Relaxed point defects in NdZnAsO (R-3m)

Each is one defect in a periodic cell, named by the atoms that it adds and removes. Nearby atoms may have rearranged, and its site needn't be the most stable one. Unless it was free, the lattice is the bulk crystal's, which may come from another functional.

Zn in place of one O atom (As14Nd14O13Zn15, charge +2), loosely relaxed in r2SCAN:
56
Lattice="-10.124 -3.5071 0 -8.0992 7.0141 0 -2.0248 -1.169 -10.5666" pbc="T T T"
O -4.047 -0.023 -9.715
O -14.173 3.52 -9.706
O -10.165 3.53 -9.722
O -10.16 -3.506 -9.645
O -16.188 -0.005 -9.63
O -8.085 -0.024 -9.635
O -12.135 0.053 -9.64
Nd -12.141 -2.306 -9.054
Nd -18.202 1.173 -9.054
Nd -12.17 4.67 -9.107
Nd -8.127 -2.337 -9.03
Nd -14.165 1.16 -9.034
Nd -10.115 1.166 -9.034
Nd -6.091 1.156 -9.035
As -10.135 5.834 -7.088
As -14.159 -1.185 -6.933
As -10.124 -1.167 -6.926
As -6.062 -1.187 -6.944
As -16.212 2.326 -6.928
As -8.106 2.334 -6.93
As -12.147 2.362 -6.944
Zn -10.128 -3.494 -6.216
Zn -12.14 0.028 -6.199
Zn -8.08 -0.004 -6.161
Zn -4.049 -0.007 -6.21
Zn -14.188 3.504 -6.194
Zn -10.114 3.511 -6.199
Zn -6.067 3.491 -6.2
Zn -10.121 5.841 -4.705
Zn -14.075 -1.174 -4.348
Zn -10.124 -1.153 -4.334
Zn -6.086 -1.172 -4.339
Zn -16.246 2.262 -4.346
Zn -8.08 2.333 -4.332
Zn -12.191 2.422 -4.346
As -8.098 0.011 -3.553
As -12.111 0.097 -3.575
As -6.005 3.436 -3.578
As -14.264 3.502 -3.579
As -10.177 -3.527 -3.548
As -3.986 -0.034 -3.545
As -10.119 3.58 -3.543
Zn -10.129 5.828 -2.252
Nd -12.146 -2.006 -1.454
Nd -8.166 -2.322 -1.422
Nd -6.042 1.107 -1.416
Nd -14.161 1.162 -1.428
Nd -10.075 1.234 -1.423
Nd -12.447 4.504 -1.448
Nd -7.789 4.51 -1.448
O -6.163 -1.203 -0.82
O -10.104 -1.065 -0.833
O -16.12 2.344 -0.833
O -12.164 2.279 -0.824
O -8.016 2.277 -0.823
O -4.08 2.376 -0.824

Zn in place of one O atom (As14Nd14O13Zn15, charge -2), relaxed in r2SCAN:
56
Lattice="-10.124 -3.5071 0 -8.0992 7.0141 0 -2.0248 -1.169 -10.5666" pbc="T T T"
O -10.158 -3.492 -9.676
O -16.192 -0.012 -9.687
O -12.125 -0.015 -9.673
O -8.099 -0.001 -9.684
O -4.049 0.173 -9.686
O -14.39 3.408 -9.674
O -9.915 3.435 -9.68
Nd -12.156 4.699 -9.204
Nd -12.14 -2.326 -9.086
Nd -8.133 -2.324 -9.095
Nd -18.191 1.19 -9.085
Nd -14.151 1.152 -9.101
Nd -10.141 1.174 -9.105
Nd -6.104 1.165 -9.105
As -12.144 2.374 -7.067
As -14.163 -1.18 -7
As -10.12 -1.156 -6.996
As -6.057 -1.186 -7.044
As -16.211 2.329 -6.999
As -8.087 2.324 -6.988
As -10.131 5.825 -7.011
Zn -12.148 0.053 -6.26
Zn -14.187 3.506 -6.264
Zn -10.13 -3.489 -6.177
Zn -8.07 -0.01 -6.222
Zn -4.047 -0.007 -6.184
Zn -10.108 3.493 -6.181
Zn -6.056 3.501 -6.23
Zn -14.128 -1.211 -4.402
Zn -10.125 -1.182 -4.392
Zn -6.065 -1.159 -4.4
Zn -16.278 2.304 -4.401
Zn -8.134 2.329 -4.386
Zn -12.165 2.412 -4.422
Zn -10.133 5.83 -4.401
As -12.131 0.076 -3.686
As -14.256 3.501 -3.688
As -6.036 3.458 -3.66
As -10.17 -3.511 -3.592
As -8.097 0.001 -3.618
As -4.024 -0.027 -3.596
As -10.134 3.543 -3.582
Nd -8.197 -2.35 -1.461
Nd -6.009 1.089 -1.468
Nd -14.167 1.162 -1.491
Nd -10.075 1.262 -1.463
Nd -12.137 -1.978 -1.448
Nd -12.485 4.476 -1.429
Nd -7.757 4.495 -1.434
Zn -10.133 5.822 -1.35
O -6.231 -1.174 -0.875
O -10.063 -1.035 -0.88
O -12.177 2.21 -0.882
O -8.011 2.218 -0.881
O -16.066 2.39 -0.874
O -4.115 2.416 -0.893

Zn in place of one O atom (As14Nd14O13Zn15, charge -4), loosely relaxed in r2SCAN:
56
Lattice="-10.124 -3.5071 0 -8.0992 7.0141 0 -2.0248 -1.169 -10.5666" pbc="T T T"
O -10.185 -3.484 -9.651
O -4.025 0.145 -9.674
O -14.415 3.426 -9.657
O -8.064 -0.106 -9.623
O -16.067 0.033 -9.618
O -12.11 -0.01 -9.645
O -10.103 3.578 -9.509
Nd -12.151 4.701 -9.233
Nd -8.169 -2.359 -9.079
Nd -12.152 -2.321 -9.087
Nd -18.179 1.08 -9.104
Nd -14.098 1.175 -9.098
Nd -10.054 1.248 -9.133
Nd -6.169 1.205 -9.129
As -14.158 -1.172 -6.994
As -6.058 -1.179 -7.026
As -10.121 -1.13 -6.992
As -16.213 2.329 -6.979
As -12.13 2.376 -7.028
As -10.118 5.851 -6.978
As -8.087 2.339 -6.949
Zn -10.119 -3.465 -6.168
Zn -8.065 -0.007 -6.205
Zn -4.051 -0.001 -6.176
Zn -12.148 0.06 -6.232
Zn -14.176 3.509 -6.236
Zn -10.112 3.53 -6.16
Zn -6.041 3.507 -6.225
Zn -14.128 -1.213 -4.399
Zn -10.127 -1.182 -4.388
Zn -6.084 -1.162 -4.395
Zn -16.277 2.3 -4.389
Zn -12.157 2.412 -4.395
Zn -10.151 5.88 -4.389
Zn -8.15 2.342 -4.338
As -12.14 0.067 -3.651
As -14.26 3.489 -3.667
As -6.038 3.454 -3.657
As -10.159 -3.509 -3.574
As -8.108 0.011 -3.606
As -4.061 -0.01 -3.588
As -10.14 3.582 -3.55
Nd -12.082 -2.086 -1.455
Nd -8.195 -2.317 -1.43
Nd -14.233 1.092 -1.405
Nd -5.996 1.194 -1.392
Nd -10.113 1.288 -1.43
Nd -12.509 4.477 -1.403
Zn -10.055 5.656 -1.357
Nd -7.658 4.447 -1.336
O -6.233 -1.155 -0.857
O -10.077 -1.022 -0.868
O -8.071 2.138 -0.887
O -12.213 2.197 -0.876
O -3.983 2.3 -0.891
O -16.023 2.496 -0.874

Zn in place of one O atom (As14Nd14O13Zn15, charge -1, atomic moments summing to 0.5 μB), relaxed in r2SCAN:
56
Lattice="-10.124 -3.5071 0 -8.0992 7.0141 0 -2.0248 -1.169 -10.5666" pbc="T T T"
O -10.149 -3.518 -9.67
O -16.204 -0.017 -9.677
O -12.111 0.006 -9.667
O -8.094 -0.006 -9.671
O -4.025 0.132 -9.684
O -14.293 3.434 -9.683
O -10.07 3.504 -9.73
Nd -12.179 4.706 -9.247
Nd -12.117 -2.317 -9.059
Nd -8.132 -2.34 -9.075
Nd -14.159 1.143 -9.077
Nd -18.218 1.169 -9.096
Nd -10.131 1.187 -9.1
Nd -6.1 1.173 -9.082
As -12.143 2.371 -7.063
As -14.156 -1.199 -6.955
As -10.109 -1.157 -6.995
As -6.045 -1.186 -7.013
As -16.214 2.318 -7.017
As -8.085 2.323 -7.006
As -10.125 5.813 -7.018
Zn -14.188 3.495 -6.266
Zn -10.121 -3.492 -6.194
Zn -12.137 0.049 -6.247
Zn -8.066 -0.009 -6.219
Zn -4.025 -0.031 -6.17
Zn -10.108 3.476 -6.189
Zn -6.059 3.495 -6.228
Zn -10.098 5.81 -4.459
Zn -10.109 -1.181 -4.387
Zn -6.049 -1.168 -4.379
Zn -16.275 2.299 -4.42
Zn -8.133 2.316 -4.395
Zn -12.168 2.415 -4.431
Zn -14.112 -1.226 -4.343
As -12.121 0.087 -3.688
As -14.257 3.485 -3.686
As -10.159 -3.512 -3.596
As -8.079 -0.005 -3.615
As -10.131 3.523 -3.591
As -6.041 3.45 -3.649
As -3.977 -0.06 -3.514
Zn -10.259 5.948 -1.582
Nd -8.16 -2.361 -1.461
Nd -14.174 1.156 -1.482
Nd -10.07 1.238 -1.46
Nd -7.853 4.538 -1.504
Nd -12.111 -1.866 -1.421
Nd -6.027 1.103 -1.448
Nd -12.523 4.428 -1.429
O -6.216 -1.164 -0.854
O -10.012 -1.05 -0.851
O -12.148 2.224 -0.855
O -16.12 2.346 -0.88
O -8.022 2.269 -0.876
O -4.136 2.407 -0.87

Zn in place of one O atom (As14Nd14O13Zn15, charge -3, atomic moments summing to 0.5 μB), relaxed in r2SCAN:
56
Lattice="-10.124 -3.5071 0 -8.0992 7.0141 0 -2.0248 -1.169 -10.5666" pbc="T T T"
O -10.169 -3.49 -9.671
O -16.135 0.001 -9.663
O -12.123 -0.012 -9.666
O -8.084 -0.041 -9.665
O -4.029 0.157 -9.69
O -14.421 3.406 -9.676
O -10.025 3.519 -9.598
Nd -12.141 4.687 -9.231
Nd -12.144 -2.323 -9.095
Nd -8.151 -2.333 -9.099
Nd -18.185 1.145 -9.108
Nd -14.133 1.161 -9.11
Nd -10.113 1.208 -9.133
Nd -6.12 1.17 -9.131
As -6.055 -1.183 -7.05
As -12.139 2.371 -7.053
As -14.163 -1.179 -7.006
As -10.122 -1.142 -7.004
As -16.215 2.327 -7.002
As -8.089 2.333 -6.992
As -10.121 5.84 -7.006
Zn -14.185 3.506 -6.267
Zn -10.122 -3.477 -6.178
Zn -8.066 -0.007 -6.227
Zn -4.046 -0.005 -6.188
Zn -12.153 0.053 -6.247
Zn -10.111 3.515 -6.181
Zn -6.053 3.501 -6.236
Zn -14.13 -1.214 -4.405
Zn -10.125 -1.181 -4.398
Zn -6.075 -1.16 -4.413
Zn -16.278 2.3 -4.404
Zn -8.146 2.336 -4.382
Zn -12.161 2.41 -4.408
Zn -10.14 5.861 -4.405
As -12.137 0.07 -3.673
As -14.26 3.495 -3.691
As -6.042 3.454 -3.676
As -10.162 -3.511 -3.591
As -8.102 0.012 -3.628
As -4.046 -0.02 -3.603
As -10.135 3.567 -3.578
Nd -8.193 -2.322 -1.459
Nd -12.098 -2.046 -1.466
Nd -14.217 1.115 -1.457
Nd -10.106 1.278 -1.458
Nd -6.004 1.158 -1.442
Nd -12.504 4.475 -1.424
Nd -7.697 4.466 -1.392
Zn -10.09 5.719 -1.369
O -6.234 -1.152 -0.877
O -10.067 -1.025 -0.884
O -12.211 2.199 -0.89
O -8.06 2.167 -0.892
O -4.026 2.342 -0.903
O -16.044 2.467 -0.882

Zn in place of one As atom (As13Nd14O14Zn15, charge +1), relaxed in r2SCAN:
56
Lattice="-10.124 -3.5071 0 -8.0992 7.0141 0 -2.0248 -1.169 -10.5666" pbc="T T T"
O -10.07 -3.46 -9.742
O -16.182 0.015 -9.696
O -12.13 0.015 -9.688
O -8.084 0.045 -9.672
O -4.016 0.007 -9.666
O -14.142 3.535 -9.692
O -10.112 3.582 -9.673
Nd -12.094 -2.323 -9.139
Nd -8.074 -2.306 -9.111
Nd -18.179 1.228 -9.139
Nd -14.148 1.176 -9.111
Nd -10.111 1.222 -9.094
Nd -6.052 1.195 -9.096
Nd -12.149 4.692 -9.122
As -10.098 -1.098 -7.018
As -6.075 -1.108 -6.954
As -16.085 2.278 -7.021
As -12.125 2.376 -6.968
As -14.088 -1.289 -6.934
As -8.154 2.48 -6.945
Zn -9.963 5.934 -6.849
Zn -9.897 -3.419 -6.369
Zn -12.144 0.006 -6.171
Zn -8.114 0.095 -6.17
Zn -6.023 3.451 -6.176
Zn -14.155 3.554 -6.201
Zn -4.041 -0.117 -6.024
Zn -10.204 3.532 -6.035
Zn -10.159 -1.2 -4.388
Zn -16.228 2.321 -4.391
Zn -10.399 5.726 -4.407
Zn -6.137 -1.161 -4.336
Zn -12.197 2.301 -4.341
Zn -8.121 2.349 -4.338
Zn -4.063 2.315 -4.337
As -10.279 -3.593 -3.845
As -12.166 -0.013 -3.578
As -8.153 0.004 -3.586
As -14.208 3.512 -3.603
As -6.088 3.509 -3.58
As -4.137 0.016 -3.469
As -10.168 3.473 -3.507
Nd -8.07 -2.315 -1.507
Nd -14.171 1.173 -1.484
Nd -10.13 1.165 -1.461
Nd -2.029 1.177 -1.47
Nd -12.148 4.688 -1.47
Nd -8.099 4.694 -1.478
Nd -6.083 1.196 -1.445
O -10.111 -1.202 -0.916
O -6.082 -1.159 -0.877
O -12.154 2.329 -0.873
O -4.028 2.343 -0.862
O -16.209 2.365 -0.921
O -8.101 2.375 -0.865
O -10.105 5.86 -0.879

Zn in place of one As atom (As13Nd14O14Zn15, charge +3), loosely relaxed in r2SCAN:
56
Lattice="-10.124 -3.5071 0 -8.0992 7.0141 0 -2.0248 -1.169 -10.5666" pbc="T T T"
O -10.169 -3.531 -9.671
O -16.195 0 -9.72
O -12.151 0.007 -9.711
O -8.108 0.008 -9.698
O -4.004 -0.022 -9.68
O -14.189 3.524 -9.714
O -10.127 3.57 -9.678
Nd -12.145 -2.285 -9.16
Nd -18.174 1.143 -9.161
Nd -14.171 1.183 -9.15
Nd -12.197 4.655 -9.193
Nd -8.12 -2.332 -9.127
Nd -10.125 1.192 -9.122
Nd -6.069 1.162 -9.131
As -14.12 -1.159 -7.018
As -10.158 -1.168 -7.011
As -6.078 -1.165 -7.018
As -16.188 2.264 -7.011
As -12.151 2.374 -7.015
As -8.096 2.354 -7.02
Zn -10.111 5.866 -6.581
Zn -12.139 0.018 -6.162
Zn -8.126 0.006 -6.178
Zn -4.241 0.124 -6.156
Zn -10.114 3.325 -6.17
Zn -14.186 3.515 -6.182
Zn -6.061 3.45 -6.169
Zn -9.854 -3.381 -6.129
Zn -6.123 -1.198 -4.39
Zn -14.155 -1.128 -4.376
Zn -10.139 -1.117 -4.372
Zn -16.163 2.28 -4.375
Zn -12.203 2.338 -4.383
Zn -8.047 2.314 -4.388
Zn -10.132 5.838 -3.977
As -10.108 -3.492 -3.674
As -4.07 0.012 -3.678
As -10.114 3.493 -3.682
As -12.146 0.024 -3.593
As -8.099 0.004 -3.607
As -14.197 3.515 -3.602
As -6.065 3.495 -3.586
Nd -8.092 -2.331 -1.463
Nd -14.161 1.159 -1.504
Nd -10.107 1.173 -1.49
Nd -6.087 1.179 -1.461
Nd -2.013 1.2 -1.469
Nd -12.188 4.662 -1.488
Nd -8.067 4.678 -1.465
O -10.137 5.838 -0.957
O -10.115 -1.157 -0.917
O -6.092 -1.176 -0.892
O -16.186 2.335 -0.915
O -12.132 2.344 -0.911
O -4.031 2.306 -0.894
O -8.095 2.366 -0.891

Zn in place of one As atom (As13Nd14O14Zn15, charge -1), loosely relaxed in r2SCAN:
56
Lattice="-10.124 -3.5071 0 -8.0992 7.0141 0 -2.0248 -1.169 -10.5666" pbc="T T T"
O -10.064 -3.456 -9.742
O -16.175 0.017 -9.677
O -12.142 0.04 -9.669
O -8.107 0.036 -9.676
O -4.12 0.059 -9.732
O -14.187 3.511 -9.672
O -10.127 3.503 -9.689
Nd -12.142 -2.398 -9.101
Nd -8.084 -2.315 -9.096
Nd -18.245 1.236 -9.093
Nd -14.163 1.182 -9.087
Nd -10.134 1.188 -9.089
Nd -6.083 1.196 -9.098
Nd -12.123 4.737 -9.085
Zn -10.119 5.868 -7.123
As -6.172 -1.136 -6.963
As -16.121 2.305 -6.976
As -14.123 -1.288 -6.936
As -10.152 -1.225 -6.948
As -12.105 2.366 -6.946
As -8.19 2.45 -6.939
Zn -10.161 -3.689 -6.279
Zn -4.036 -0.223 -6.21
Zn -12.156 -0.008 -6.186
Zn -8.192 0.052 -6.184
Zn -14.148 3.525 -6.217
Zn -6.044 3.457 -6.219
Zn -10.19 3.629 -6.04
Zn -10.086 5.859 -4.598
Zn -10.128 -1.208 -4.359
Zn -6.069 -1.126 -4.354
Zn -16.205 2.378 -4.38
Zn -14.175 -1.199 -4.342
Zn -12.134 2.352 -4.333
Zn -8.12 2.372 -4.334
As -12.141 0.02 -3.574
As -8.109 0.032 -3.582
As -4.018 -0.004 -3.556
As -14.16 3.539 -3.589
As -6.069 3.54 -3.597
As -10.117 -3.503 -3.528
As -10.12 3.554 -3.501
Nd -8.082 -2.311 -1.504
Nd -14.164 1.196 -1.469
Nd -6.059 1.185 -1.475
Nd -2.026 1.177 -1.493
Nd -12.128 4.704 -1.453
Nd -8.095 4.706 -1.459
Nd -10.112 1.185 -1.444
O -10.117 -1.164 -0.874
O -6.047 -1.136 -0.877
O -12.143 2.332 -0.866
O -8.076 2.327 -0.868
O -16.17 2.36 -0.87
O -4.072 2.38 -0.879
O -10.105 5.871 -0.858

Zn in place of one As atom (As13Nd14O14Zn15, charge -3), loosely relaxed in r2SCAN:
56
Lattice="-10.124 -3.5071 0 -8.0992 7.0141 0 -2.0248 -1.169 -10.5666" pbc="T T T"
O -10.065 -3.451 -9.714
O -16.172 0.004 -9.665
O -8.093 0.009 -9.683
O -12.156 0.066 -9.674
O -4.127 0.057 -9.721
O -10.12 3.432 -9.728
O -14.217 3.499 -9.676
Nd -8.087 -2.332 -9.081
Nd -10.134 1.153 -9.086
Nd -6.084 1.196 -9.075
Nd -12.155 -2.41 -9.015
Nd -18.297 1.214 -9.013
Nd -14.177 1.181 -9.046
Nd -12.066 4.714 -8.997
Zn -10.119 5.844 -7.155
As -14.216 -1.172 -6.95
As -10.113 -1.155 -6.956
As -6.081 -1.181 -6.953
As -8.076 2.313 -6.951
As -12.128 2.284 -6.939
As -16.181 2.382 -6.948
Zn -10.26 -3.567 -6.3
Zn -3.914 -0.073 -6.31
Zn -10.102 3.654 -6.338
Zn -12.17 -0.037 -6.219
Zn -8.083 -0.007 -6.208
Zn -16.202 0.052 -6.22
Zn -14.129 3.501 -6.214
Zn -10.122 5.866 -4.671
Zn -10.131 -1.198 -4.36
Zn -6.038 -1.126 -4.36
Zn -4.071 2.302 -4.354
Zn -16.235 2.4 -4.363
Zn -12.101 2.367 -4.353
Zn -8.149 2.373 -4.357
As -12.159 0.017 -3.574
As -8.105 0.021 -3.576
As -14.16 3.532 -3.574
As -6.08 3.543 -3.587
As -10.144 -3.492 -3.509
As -4.028 0.009 -3.514
As -10.124 3.561 -3.52
Nd -8.1 -2.327 -1.46
Nd -6.057 1.172 -1.479
Nd -2.026 1.17 -1.466
Nd -8.114 4.691 -1.475
Nd -14.183 1.2 -1.433
Nd -10.125 1.181 -1.442
Nd -12.108 4.699 -1.443
O -6.049 -1.148 -0.876
O -12.156 2.33 -0.856
O -8.082 2.297 -0.877
O -4.079 2.382 -0.87
O -10.117 -1.172 -0.842
O -16.189 2.35 -0.843
O -10.097 5.862 -0.82

Zn in place of one Nd atom (As14Nd13O14Zn15, charge -1), loosely relaxed in r2SCAN:
56
Lattice="-10.124 -3.5071 0 -8.0992 7.0141 0 -2.0248 -1.169 -10.5666" pbc="T T T"
O -10.124 -3.498 -9.694
O -16.209 0.005 -9.681
O -12.158 -0.005 -9.69
O -8.112 0.016 -9.692
O -4.049 0.109 -9.699
O -14.276 3.45 -9.697
O -10.055 3.473 -9.692
Zn -12.127 4.636 -9.274
Nd -12.168 -2.359 -9.094
Nd -8.078 -2.341 -9.094
Nd -18.253 1.169 -9.09
Nd -14.176 1.187 -9.095
Nd -10.143 1.191 -9.099
Nd -6.058 1.153 -9.093
As -5.997 -1.221 -7.05
As -12.154 2.431 -7.058
As -14.158 -1.164 -6.953
As -10.119 -1.167 -6.976
As -16.223 2.334 -6.95
As -8.092 2.314 -6.961
As -10.183 5.799 -7.03
Zn -10.195 -3.519 -6.239
Zn -8.028 -0.043 -6.247
Zn -4.038 -0.001 -6.196
Zn -12.13 0.081 -6.246
Zn -14.185 3.506 -6.202
Zn -10.116 3.503 -6.193
Zn -6.07 3.505 -6.19
Zn -10.137 -1.177 -4.391
Zn -6.057 -1.163 -4.402
Zn -16.219 2.348 -4.355
Zn -8.108 2.335 -4.355
Zn -12.159 2.361 -4.398
Zn -10.129 5.841 -4.399
Zn -14.174 -1.162 -4.347
As -10.147 -3.502 -3.572
As -12.145 0.024 -3.6
As -8.096 -0.004 -3.604
As -4.038 0.006 -3.571
As -14.174 3.526 -3.583
As -10.13 3.524 -3.572
As -6.084 3.522 -3.563
Nd -8.089 -2.334 -1.469
Nd -14.172 1.176 -1.46
Nd -10.13 1.164 -1.468
Nd -6.076 1.181 -1.468
Nd -2.023 1.157 -1.419
Nd -12.138 4.687 -1.419
Nd -8.112 4.686 -1.422
O -10.103 -1.171 -0.891
O -6.076 -1.152 -0.886
O -16.193 2.342 -0.882
O -12.141 2.324 -0.884
O -8.112 2.324 -0.886
O -4.055 2.344 -0.882
O -10.129 5.847 -0.722

Zn in place of one Nd atom (As14Nd13O14Zn15, charge -2, atomic moments summing to 0.6 μB), loosely relaxed in r2SCAN:
56
Lattice="-10.124 -3.5071 0 -8.0992 7.0141 0 -2.0248 -1.169 -10.5666" pbc="T T T"
O -10.12 -3.485 -9.686
O -16.205 0.004 -9.678
O -12.15 -0.005 -9.685
O -8.128 0.012 -9.687
O -4.061 0.351 -9.737
O -14.48 3.326 -9.742
O -9.849 3.363 -9.738
Zn -12.089 4.635 -9.226
Nd -12.16 -2.33 -9.095
Nd -8.102 -2.342 -9.095
Nd -18.22 1.179 -9.098
Nd -14.184 1.161 -9.097
Nd -10.129 1.179 -9.098
Nd -6.088 1.176 -9.1
As -6.025 -1.2 -7.056
As -12.144 2.375 -7.039
As -10.17 5.814 -7.048
As -14.173 -1.161 -6.928
As -10.129 -1.176 -6.942
As -16.212 2.341 -6.92
As -8.092 2.323 -6.937
Zn -10.191 -3.532 -6.201
Zn -8.035 -0.044 -6.226
Zn -4.043 -0.006 -6.236
Zn -12.14 0.067 -6.211
Zn -14.147 3.517 -6.243
Zn -10.129 3.517 -6.235
Zn -6.074 3.515 -6.171
Zn -10.136 -1.182 -4.362
Zn -6.072 -1.16 -4.428
Zn -12.145 2.317 -4.411
Zn -8.122 2.341 -4.353
Zn -10.118 5.853 -4.408
Zn -14.185 -1.174 -4.344
Zn -16.209 2.363 -4.344
As -12.154 -0.008 -3.562
As -8.101 0.002 -3.591
As -4.045 -0.005 -3.581
As -14.151 3.525 -3.593
As -10.138 3.529 -3.579
As -6.09 3.529 -3.552
As -10.141 -3.501 -3.534
Nd -8.079 -2.321 -1.471
Nd -14.169 1.175 -1.466
Nd -10.122 1.156 -1.473
Nd -6.094 1.178 -1.471
Nd -2.028 1.178 -1.397
Nd -12.152 4.675 -1.407
Nd -8.093 4.685 -1.413
O -10.071 -1.169 -0.894
O -6.086 -1.125 -0.899
O -12.127 2.285 -0.897
O -8.132 2.304 -0.898
O -4.107 2.348 -0.896
O -16.157 2.383 -0.896
O -10.125 5.842 -0.769
